Relaxed structures: Fm-3m CaS(100) on Cmc21 Cs2Se3(010)

4 cells of CaS(100) on 1 of Cs2Se3(010), with [01-1] along [100]; the film is strained by +1.6% and −1.0% in the plane and +0.1% along its normal. The learned potential PET-MAD placed the film on the substrate, for up to three pairs of terminations. DFT then relaxed up to 6 Å on each side of the interface, with the rest of the substrate held and the rest of the film rigid, and the same atoms of each slab alone.

The interface (28 Ca, 16 Cs, 28 S and 24 Se atoms), relaxed in r2SCAN+rVV10:
96
Lattice="7.9551 0 0 0 8.1684 0 0 0 56" pbc="T T F"
Cs 7.951 8.022 7.48
Cs 3.972 2.495 7.56
Se 2.09 5.371 8.41
Se 5.864 5.358 8.418
Se 3.981 6.748 8.854
Se 7.949 2.671 9.756
Se 1.896 1.301 10.249
Se 6.048 1.302 10.245
Cs 0.003 6.379 11.161
Cs 3.975 4.153 11.365
Cs 3.978 0.026 13.086
Cs 0 2.303 13.331
Se 1.877 5.374 14.142
Se 6.078 5.374 14.142
Se 0 6.747 14.667
Se 3.978 2.663 15.532
Se 2.101 1.29 16.057
Se 5.854 1.29 16.057
Cs 3.978 6.387 16.868
Cs 0 4.11 17.113
Cs 0 0.026 18.829
Cs 3.978 2.303 19.074
Se 2.101 5.374 19.885
Se 5.854 5.374 19.885
Se 3.978 6.747 20.41
Se 0 2.663 21.275
Se 1.877 1.29 21.8
Se 6.078 1.29 21.8
Cs 0 6.387 22.611
Cs 3.978 4.11 22.856
Cs 3.945 0.11 24.732
Cs 7.936 2.148 24.916
Se 1.887 5.358 25.491
Se 6.084 5.401 25.495
Se 0.022 6.708 26.118
Se 4.166 2.383 27.452
Se 2.197 1.179 28.043
Se 6.032 1.03 28.052
Cs 0.002 4.029 28.286
Cs 3.984 6.186 28.277
Ca 2.219 1.218 31.296
Ca 6.166 1.2 31.309
S 4.204 3.328 31.395
S 0.223 7.283 31.358
S 0.218 3.275 31.499
S 4.192 7.308 31.487
Ca 2.204 5.294 31.688
Ca 6.186 5.309 31.685
S 2.212 1.216 34.248
S 6.187 1.213 34.25
Ca 0.221 3.221 34.315
Ca 4.201 3.228 34.279
Ca 0.224 7.376 34.275
Ca 4.198 7.375 34.311
S 2.207 5.301 34.364
S 6.192 5.303 34.362
Ca 2.211 1.216 37.139
Ca 6.189 1.216 37.139
S 0.223 3.258 37.139
S 4.2 3.258 37.139
Ca 2.211 5.3 37.139
Ca 6.189 5.3 37.139
S 0.223 7.342 37.139
S 4.2 7.342 37.139
S 2.211 1.216 39.985
S 6.189 1.216 39.985
Ca 0.223 3.258 39.985
Ca 4.2 3.258 39.985
S 2.211 5.3 39.985
S 6.189 5.3 39.985
Ca 0.223 7.342 39.985
Ca 4.2 7.342 39.985
Ca 2.211 1.216 42.831
Ca 6.189 1.216 42.831
S 0.223 3.258 42.831
S 4.2 3.258 42.831
Ca 2.211 5.3 42.831
Ca 6.189 5.3 42.831
S 0.223 7.342 42.831
S 4.2 7.342 42.831
S 2.212 1.215 45.65
S 6.189 1.215 45.65
Ca 0.225 3.257 45.685
Ca 4.202 3.257 45.685
S 2.212 5.299 45.65
S 6.189 5.299 45.65
Ca 0.225 7.341 45.685
Ca 4.202 7.341 45.685
Ca 2.215 1.213 48.44
Ca 6.192 1.213 48.44
Ca 2.215 5.297 48.44
Ca 6.192 5.297 48.44
S 0.226 3.256 48.522
S 4.203 3.256 48.522
S 0.226 7.34 48.522
S 4.203 7.34 48.522

The strained slab of Fm-3m CaS(100) alone (28 Ca and 28 S atoms), relaxed in r2SCAN+rVV10:
56
Lattice="7.9551 0 0 0 8.1684 0 0 0 30.24" pbc="T T F"
S 0.231 3.258 6.58
S 4.209 3.258 6.58
S 0.231 7.342 6.58
S 4.209 7.342 6.58
Ca 2.22 1.215 6.674
Ca 6.198 1.215 6.674
Ca 2.22 5.299 6.674
Ca 6.198 5.299 6.674
S 2.22 1.216 9.449
S 6.197 1.216 9.449
Ca 0.231 3.258 9.427
Ca 4.208 3.258 9.427
S 2.22 5.301 9.449
S 6.197 5.301 9.449
Ca 0.231 7.343 9.427
Ca 4.208 7.343 9.427
Ca 2.219 1.217 12.274
Ca 6.197 1.217 12.274
S 0.23 3.26 12.274
S 4.208 3.26 12.274
Ca 2.219 5.302 12.274
Ca 6.197 5.302 12.274
S 0.23 7.344 12.274
S 4.208 7.344 12.274
S 2.219 1.217 15.12
S 6.197 1.217 15.12
Ca 0.23 3.26 15.12
Ca 4.208 3.26 15.12
S 2.219 5.302 15.12
S 6.197 5.302 15.12
Ca 0.23 7.344 15.12
Ca 4.208 7.344 15.12
Ca 2.219 1.217 17.966
Ca 6.197 1.217 17.966
S 0.23 3.26 17.966
S 4.208 3.26 17.966
Ca 2.219 5.302 17.966
Ca 6.197 5.302 17.966
S 0.23 7.344 17.966
S 4.208 7.344 17.966
S 2.22 1.217 20.785
S 6.197 1.217 20.785
Ca 0.233 3.259 20.82
Ca 4.21 3.259 20.82
S 2.22 5.301 20.785
S 6.197 5.301 20.785
Ca 0.233 7.343 20.82
Ca 4.21 7.343 20.82
Ca 2.223 1.215 23.575
Ca 6.2 1.215 23.575
Ca 2.223 5.299 23.575
Ca 6.2 5.299 23.575
S 0.234 3.258 23.657
S 4.211 3.258 23.657
S 0.234 7.342 23.657
S 4.211 7.342 23.657
